Relaxed structures: Fm-3m MgO(100) on I4/mmm CaO2(001)

5 cells of MgO(100) on 4 of CaO2(001), with [031] along [100]; the film is strained by −1.1% and −1.1% in the plane and +0.8% along its normal. The learned potential PET-MAD placed the film on the substrate, for up to three pairs of terminations. DFT then relaxed up to 6 Å on each side of the interface, with the rest of the substrate held and the rest of the film rigid, and the same atoms of each slab alone.

The interface (24 Ca, 45 Mg and 93 O atoms), relaxed in r2SCAN+rVV10:
162
Lattice="6.5462 0 0 0 6.5462 0 0 0 51.2" pbc="T T F"
O 3.271 3.264 6.865
O 6.544 3.264 6.865
O 3.271 6.537 6.865
O 6.544 6.537 6.865
Ca 1.634 1.629 7.688
Ca 4.907 1.629 7.688
Ca 1.634 4.902 7.688
Ca 4.907 4.902 7.688
O 0 3.267 8.374
O 3.273 3.267 8.374
O 0 6.54 8.374
O 3.273 6.54 8.374
O 1.622 1.641 10.227
O 4.895 1.641 10.227
O 1.622 4.914 10.227
O 4.895 4.914 10.227
Ca 3.264 0.001 10.989
Ca 6.537 0.001 10.989
Ca 3.264 3.274 10.989
Ca 6.537 3.274 10.989
O 1.637 1.637 11.725
O 4.91 1.637 11.725
O 1.637 4.91 11.725
O 4.91 4.91 11.725
O 0 0 13.538
O 3.273 0 13.538
O 0 3.273 13.538
O 3.273 3.273 13.538
Ca 1.637 1.637 14.29
Ca 4.91 1.637 14.29
Ca 1.637 4.91 14.29
Ca 4.91 4.91 14.29
O 0 0 15.042
O 3.273 0 15.042
O 0 3.273 15.042
O 3.273 3.273 15.042
O 1.637 1.637 16.855
O 4.91 1.637 16.855
O 1.637 4.91 16.855
O 4.91 4.91 16.855
Ca 0 0 17.607
Ca 3.273 0 17.607
Ca 0 3.273 17.607
Ca 3.273 3.273 17.607
O 1.637 1.637 18.358
O 4.91 1.637 18.358
O 1.637 4.91 18.358
O 4.91 4.91 18.358
O 0 0 20.172
O 3.273 0 20.172
O 0 3.273 20.172
O 3.273 3.273 20.172
Ca 1.665 1.625 20.928
Ca 4.918 1.618 20.924
Ca 1.672 4.878 20.932
Ca 4.925 4.871 20.927
O 0.04 3.226 21.66
O 3.314 3.225 21.664
O 0.048 6.495 21.66
O 3.323 6.495 21.66
O 1.75 1.601 23.495
O 4.952 1.732 23.498
O 1.607 4.804 23.502
O 4.811 4.934 23.506
Ca 0.015 3.261 24.125
Ca 0.008 6.537 24.067
Ca 3.278 6.541 24.125
Ca 3.292 3.264 24.488
O 4.898 1.517 24.998
O 1.551 1.651 24.997
O 5.041 4.865 25.004
O 1.691 5 25.002
O 3.324 3.267 27.285
O 4.63 0.635 27.502
Mg 2.649 1.303 27.474
O 0.694 1.967 27.502
Mg 5.29 2.588 27.471
Mg 1.361 3.947 27.467
O 5.96 4.568 27.499
Mg 4.008 5.232 27.464
O 2.028 5.901 27.499
Mg 0.056 6.541 27.557
Mg 4.628 0.645 29.6
O 2.674 1.32 29.599
Mg 0.706 1.968 29.6
O 5.275 2.614 29.598
Mg 3.327 3.269 29.611
O 1.38 3.922 29.598
Mg 5.949 4.568 29.599
O 3.982 5.215 29.598
Mg 2.029 5.889 29.599
O 0.056 6.541 29.621
O 4.635 0.648 31.717
Mg 2.672 1.306 31.719
O 0.708 1.962 31.717
Mg 5.29 2.611 31.719
O 3.328 3.268 31.722
Mg 1.366 3.925 31.719
O 5.949 4.575 31.717
Mg 3.985 5.23 31.719
O 2.022 5.888 31.717
Mg 0.055 6.541 31.717
Mg 4.638 0.65 33.832
O 2.674 1.304 33.832
Mg 0.71 1.959 33.832
O 5.292 2.614 33.832
Mg 3.329 3.268 33.832
O 1.365 3.923 33.832
Mg 5.947 4.577 33.832
O 3.983 5.232 33.832
Mg 2.019 5.887 33.832
O 0.055 6.541 33.832
O 4.638 0.65 35.942
Mg 2.674 1.304 35.942
O 0.71 1.959 35.942
Mg 5.292 2.614 35.942
O 3.329 3.268 35.942
Mg 1.365 3.923 35.942
O 5.947 4.577 35.942
Mg 3.983 5.232 35.942
O 2.019 5.887 35.942
Mg 0.055 6.541 35.942
Mg 4.638 0.65 38.051
O 2.674 1.304 38.051
Mg 0.71 1.959 38.051
O 5.292 2.614 38.051
Mg 3.329 3.268 38.051
O 1.365 3.923 38.051
Mg 5.947 4.577 38.051
O 3.983 5.232 38.051
Mg 2.019 5.887 38.051
O 0.055 6.541 38.051
O 4.636 0.649 40.145
O 0.708 1.958 40.145
O 3.327 3.268 40.145
O 5.945 4.577 40.145
O 2.017 5.886 40.145
Mg 2.672 1.303 40.164
Mg 5.29 2.612 40.164
Mg 1.362 3.922 40.164
Mg 3.981 5.231 40.164
Mg 0.053 6.54 40.164
Mg 4.635 0.648 42.269
O 2.671 1.303 42.251
Mg 0.707 1.957 42.269
O 5.289 2.612 42.251
Mg 3.325 3.267 42.269
O 1.361 3.922 42.251
Mg 5.944 4.576 42.269
O 3.98 5.231 42.251
Mg 2.016 5.885 42.269
O 0.052 6.54 42.251
O 4.634 0.648 44.384
Mg 2.67 1.302 44.37
O 0.707 1.957 44.384
Mg 5.289 2.612 44.37
O 3.325 3.267 44.384
Mg 1.361 3.921 44.37
O 5.944 4.576 44.384
Mg 3.979 5.23 44.37
O 2.016 5.885 44.384
Mg 0.052 6.539 44.37

The strained slab of Fm-3m MgO(100) alone (45 Mg and 45 O atoms), relaxed in r2SCAN+rVV10:
90
Lattice="6.5462 0 0 0 6.5462 0 0 0 30.24" pbc="T T F"
O 4.644 0.654 6.644
O 0.716 1.963 6.644
O 3.335 3.272 6.644
O 5.953 4.582 6.644
O 2.026 5.891 6.644
Mg 2.68 1.308 6.683
Mg 5.299 2.618 6.683
Mg 1.371 3.927 6.683
Mg 3.989 5.236 6.683
Mg 0.062 6.545 6.683
Mg 4.644 0.654 8.778
O 2.68 1.308 8.784
Mg 0.716 1.963 8.778
O 5.299 2.618 8.784
Mg 3.335 3.272 8.778
O 1.371 3.927 8.784
Mg 5.953 4.582 8.778
O 3.99 5.236 8.784
Mg 2.026 5.891 8.778
O 0.062 6.545 8.784
Mg 0.062 -0.001 10.897
O 4.644 0.654 10.896
Mg 2.68 1.309 10.897
O 0.717 1.963 10.896
Mg 5.299 2.618 10.897
O 3.335 3.272 10.896
Mg 1.371 3.927 10.897
O 5.954 4.582 10.896
Mg 3.99 5.236 10.897
O 2.026 5.891 10.896
O 0.062 -0.001 13.011
Mg 4.644 0.654 13.011
O 2.681 1.309 13.011
Mg 0.717 1.963 13.011
O 5.299 2.618 13.011
Mg 3.335 3.273 13.011
O 1.371 3.927 13.011
Mg 5.954 4.582 13.011
O 3.99 5.236 13.011
Mg 2.026 5.891 13.011
Mg 0.062 -0.001 15.12
O 4.644 0.654 15.12
Mg 2.681 1.309 15.12
O 0.717 1.963 15.12
Mg 5.299 2.618 15.12
O 3.335 3.273 15.12
Mg 1.371 3.927 15.12
O 5.954 4.582 15.12
Mg 3.99 5.236 15.12
O 2.026 5.891 15.12
O 0.062 -0.001 17.23
Mg 4.644 0.654 17.23
O 2.681 1.309 17.23
Mg 0.717 1.963 17.23
O 5.299 2.618 17.23
Mg 3.335 3.273 17.23
O 1.371 3.927 17.23
Mg 5.954 4.582 17.23
O 3.99 5.236 17.23
Mg 2.026 5.891 17.23
O 4.643 0.653 19.324
Mg 2.679 1.308 19.342
O 0.715 1.963 19.324
Mg 5.297 2.617 19.342
O 3.333 3.272 19.324
Mg 1.369 3.926 19.342
O 5.952 4.581 19.324
Mg 3.988 5.235 19.342
O 2.024 5.89 19.324
Mg 0.06 6.545 19.342
Mg 4.641 0.652 21.448
O 2.677 1.307 21.429
Mg 0.714 1.962 21.448
O 5.296 2.617 21.429
Mg 3.332 3.271 21.448
O 1.368 3.926 21.429
Mg 5.95 4.58 21.448
O 3.987 5.235 21.429
Mg 2.023 5.889 21.448
O 0.059 6.544 21.429
Mg 2.677 1.307 23.548
Mg 5.295 2.616 23.548
Mg 1.368 3.925 23.548
Mg 3.986 5.234 23.548
Mg 0.058 6.544 23.548
O 4.641 0.652 23.562
O 0.713 1.962 23.562
O 3.332 3.271 23.562
O 5.95 4.58 23.562
O 2.022 5.889 23.562
